Relaxed structures from a DFT study of Si3H8 adsorbed on Ni-terminated δ-Ni2Si(100) (axes b < a < c)

They can include metastable forms and reference structures, such as a clean host or a free molecule. Learned potentials proposed many of the starting structures, and made any amorphous part.

A slab (H8Ni48Si27), relaxed in rev-vdW-DF2 with the first 32 atoms held:
83
Lattice="10.2355 0 0 -0.551 10.2207 0 0 0 25" pbc="T T F"
Ni 0.311 1.679 6
Ni 7.85 4.234 6
Ni 5.154 6.789 6
Ni 2.457 9.344 6
Ni 4.737 0.949 6.646
Ni 2.041 3.504 6.646
Ni 9.58 6.059 6.646
Ni 6.883 8.614 6.646
Si 9.008 0.055 6.872
Si 6.311 2.61 6.872
Si 3.615 5.165 6.872
Si 0.918 7.72 6.872
Si 2.542 1.332 7.232
Si -0.155 3.887 7.232
Si 7.384 6.443 7.232
Si 4.687 8.998 7.232
Ni 8.507 2.226 7.459
Ni 5.81 4.782 7.459
Ni 3.114 7.337 7.459
Ni 0.417 9.892 7.459
Ni 6.777 0.401 8.104
Ni 4.081 2.956 8.104
Ni 1.384 5.511 8.104
Ni 8.923 8.067 8.104
Ni 0.762 2.154 8.508
Ni 8.3 4.709 8.508
Ni 5.604 7.264 8.508
Ni 2.907 9.819 8.508
Ni 9.268 0.329 9.154
Ni 6.571 2.884 9.154
Ni 3.874 5.439 9.154
Ni 1.178 7.994 9.154
Si 4.989 1.219 9.279
Si 2.294 3.788 9.334
Si 7.156 8.881 9.333
Si 9.841 6.333 9.364
Si 8.749 2.48 9.737
Si 6.051 5.039 9.735
Si 3.35 7.575 9.797
Si 0.644 10.139 9.801
Ni 2.776 1.593 9.911
Ni 0.077 4.134 9.935
Ni 7.62 6.685 9.939
Ni 4.94 9.253 9.898
Ni 1.779 5.967 10.533
Ni 9.359 8.484 10.535
Ni 7.295 0.846 10.614
Ni 4.497 3.5 10.607
Ni 7.813 4.196 11.029
Ni 0.229 1.704 11.094
Ni 5.188 6.712 11.095
Ni 2.495 9.377 11.061
Ni 4.71 0.921 11.485
Ni 2.013 3.448 11.556
Ni 9.515 5.987 11.596
Ni 6.836 8.581 11.553
Si 6.25 2.551 11.887
Si 2.517 1.3 12.235
Si 3.553 5.081 12.219
Ni 3.071 7.297 12.225
Si 4.662 8.975 12.209
Ni 0.385 9.844 12.228
Si 8.379 10.205 12.223
Si -0.184 3.832 12.252
Si 7.337 6.403 12.262
Si 0.826 7.617 12.291
Ni 8.443 2.22 12.599
Ni 5.814 4.722 12.619
Ni 1.346 5.437 12.873
Ni 8.858 8.02 12.875
Ni 6.702 0.355 13.004
Ni 4.057 2.888 12.969
H 8.581 2.824 14.068
H 6.373 4.96 14.056
H 4.062 2.562 14.495
Si 7.25 1.892 14.587
Si 5.526 3.51 14.614
H 4.356 8.503 14.695
Si 5.415 9.57 14.926
H 6.532 8.855 15.621
H 5.3 0.262 15.922
H 7.855 1.49 15.901
H 5.142 4.151 15.91

A slab (H8Ni48Si27), relaxed in rev-vdW-DF2 with the first 32 atoms held:
83
Lattice="10.2355 0 0 -0.551 10.2207 0 0 0 25" pbc="T T F"
Ni 0.311 1.679 6
Ni 7.85 4.234 6
Ni 5.154 6.789 6
Ni 2.457 9.344 6
Ni 4.737 0.949 6.646
Ni 2.041 3.504 6.646
Ni 9.58 6.059 6.646
Ni 6.883 8.614 6.646
Si 9.008 0.055 6.872
Si 6.311 2.61 6.872
Si 3.615 5.165 6.872
Si 0.918 7.72 6.872
Si 2.542 1.332 7.232
Si -0.155 3.887 7.232
Si 7.384 6.443 7.232
Si 4.687 8.998 7.232
Ni 8.507 2.226 7.459
Ni 5.81 4.782 7.459
Ni 3.114 7.337 7.459
Ni 0.417 9.892 7.459
Ni 6.777 0.401 8.104
Ni 4.081 2.956 8.104
Ni 1.384 5.511 8.104
Ni 8.923 8.067 8.104
Ni 0.762 2.154 8.508
Ni 8.3 4.709 8.508
Ni 5.604 7.264 8.508
Ni 2.907 9.819 8.508
Ni 9.268 0.329 9.154
Ni 6.571 2.884 9.154
Ni 3.874 5.439 9.154
Ni 1.178 7.994 9.154
Si 4.996 1.222 9.299
Si 2.295 3.786 9.332
Si 7.151 8.883 9.332
Si 9.838 6.332 9.359
Si 8.744 2.485 9.741
Si 6.055 5.033 9.741
Si 3.35 7.581 9.792
Si 0.648 10.141 9.792
Ni 2.786 1.594 9.913
Ni 0.074 4.135 9.935
Ni 7.619 6.684 9.935
Ni 4.936 9.256 9.913
Ni 1.775 5.974 10.526
Ni 9.364 8.482 10.526
Ni 7.277 0.877 10.617
Ni 4.529 3.48 10.617
Ni 2.499 9.389 11.049
Ni 0.245 1.709 11.068
Ni 7.801 4.183 11.063
Ni 5.187 6.725 11.068
Ni 4.723 0.933 11.517
Ni 2.008 3.445 11.55
Ni 9.519 5.995 11.593
Ni 6.826 8.578 11.55
Si 6.252 2.548 12.056
Si 3.552 5.089 12.15
Si 2.524 1.3 12.235
Ni 3.074 7.306 12.21
Si 4.657 8.979 12.235
Ni 0.389 9.851 12.211
Si 8.384 10.208 12.15
Si -0.184 3.848 12.259
Si 7.346 6.411 12.259
Si 0.828 7.625 12.288
Ni 8.475 2.221 12.613
Ni 5.807 4.75 12.613
Ni 1.357 5.444 12.863
Ni 8.857 8.036 12.863
Ni 6.724 0.372 12.984
Ni 4.055 2.902 12.984
H 8.932 2.649 14.036
H 6.21 5.228 14.036
H 6.584 0.182 14.53
H 3.873 2.751 14.53
Si 7.792 1.431 14.691
Si 5.055 4.025 14.691
H 8.806 0.668 15.486
H 4.239 4.996 15.486
Si 6.606 2.92 16.064
H 7.542 3.907 16.694
H 5.899 2.174 17.153

A slab (H8Ni48Si27), relaxed in rev-vdW-DF2 with the first 32 atoms held:
83
Lattice="10.2355 0 0 -0.551 10.2207 0 0 0 25" pbc="T T F"
Ni 0.311 1.679 6
Ni 7.85 4.234 6
Ni 5.154 6.789 6
Ni 2.457 9.344 6
Ni 4.737 0.949 6.646
Ni 2.041 3.504 6.646
Ni 9.58 6.059 6.646
Ni 6.883 8.614 6.646
Si 9.008 0.055 6.872
Si 6.311 2.61 6.872
Si 3.615 5.165 6.872
Si 0.918 7.72 6.872
Si 2.542 1.332 7.232
Si -0.155 3.887 7.232
Si 7.384 6.443 7.232
Si 4.687 8.998 7.232
Ni 8.507 2.226 7.459
Ni 5.81 4.782 7.459
Ni 3.114 7.337 7.459
Ni 0.417 9.892 7.459
Ni 6.777 0.401 8.104
Ni 4.081 2.956 8.104
Ni 1.384 5.511 8.104
Ni 8.923 8.067 8.104
Ni 0.762 2.154 8.508
Ni 8.3 4.709 8.508
Ni 5.604 7.264 8.508
Ni 2.907 9.819 8.508
Ni 9.268 0.329 9.154
Ni 6.571 2.884 9.154
Ni 3.874 5.439 9.154
Ni 1.178 7.994 9.154
Si 4.989 1.215 9.276
Si 2.293 3.788 9.34
Si 7.153 8.881 9.337
Si 9.84 6.334 9.368
Si 8.75 2.482 9.738
Si 6.052 5.04 9.732
Si 3.351 7.575 9.8
Si 0.644 10.141 9.798
Ni 2.778 1.595 9.913
Ni 0.078 4.136 9.943
Ni 7.62 6.688 9.943
Ni 4.935 9.247 9.911
Ni 1.782 5.969 10.533
Ni 9.36 8.489 10.532
Ni 7.294 0.846 10.598
Ni 4.5 3.503 10.609
Ni 7.817 4.206 11.02
Ni 0.238 1.711 11.085
Ni 5.189 6.708 11.091
Ni 2.493 9.381 11.057
Ni 4.711 0.923 11.483
Ni 2.017 3.452 11.566
Ni 9.518 5.994 11.601
Ni 6.831 8.584 11.562
Si 6.259 2.553 11.886
Si 2.522 1.304 12.238
Si 3.557 5.086 12.225
Ni 3.074 7.303 12.224
Si 4.659 8.975 12.235
Ni 0.386 9.852 12.222
Si 8.381 10.211 12.213
Si -0.18 3.843 12.268
Si 7.34 6.413 12.268
Si 0.828 7.626 12.293
Ni 8.454 2.233 12.587
Ni 5.822 4.728 12.612
Ni 1.351 5.447 12.877
Ni 8.859 8.031 12.875
Ni 6.713 0.382 12.963
Ni 4.069 2.89 12.974
H 8.678 2.845 13.999
H 6.413 4.957 14.038
H 6.389 0.37 14.488
H 4.09 2.564 14.502
Si 7.283 1.882 14.598
Si 5.555 3.509 14.597
H 5.199 4.146 15.905
H 9.468 0.296 16.241
Si 8.431 1.322 16.568
H 9.098 2.532 17.135
H 7.487 0.763 17.583
